Relaxed crystal structures

KMnSb (Cmcm), relaxed in r2SCAN+rVV10:
{"group": "Cmcm", "cell": {"a": 4.52, "b": 16.086, "c": 4.68}, "sites": [["K", "4c", 0, 0.076, 0.25], ["Mn", "4c", 0, 0.7486, 0.25], ["Sb", "4c", 0, 0.3484, 0.25]]}

NaMnSb (Cmcm), relaxed in r2SCAN+rVV10:
{"group": "Cmcm", "cell": {"a": 4.334, "b": 14.766, "c": 4.473}, "sites": [["Na", "4c", 0, 0.081, 0.25], ["Mn", "4c", 0, 0.7484, 0.25], ["Sb", "4c", 0, 0.3637, 0.25]]}
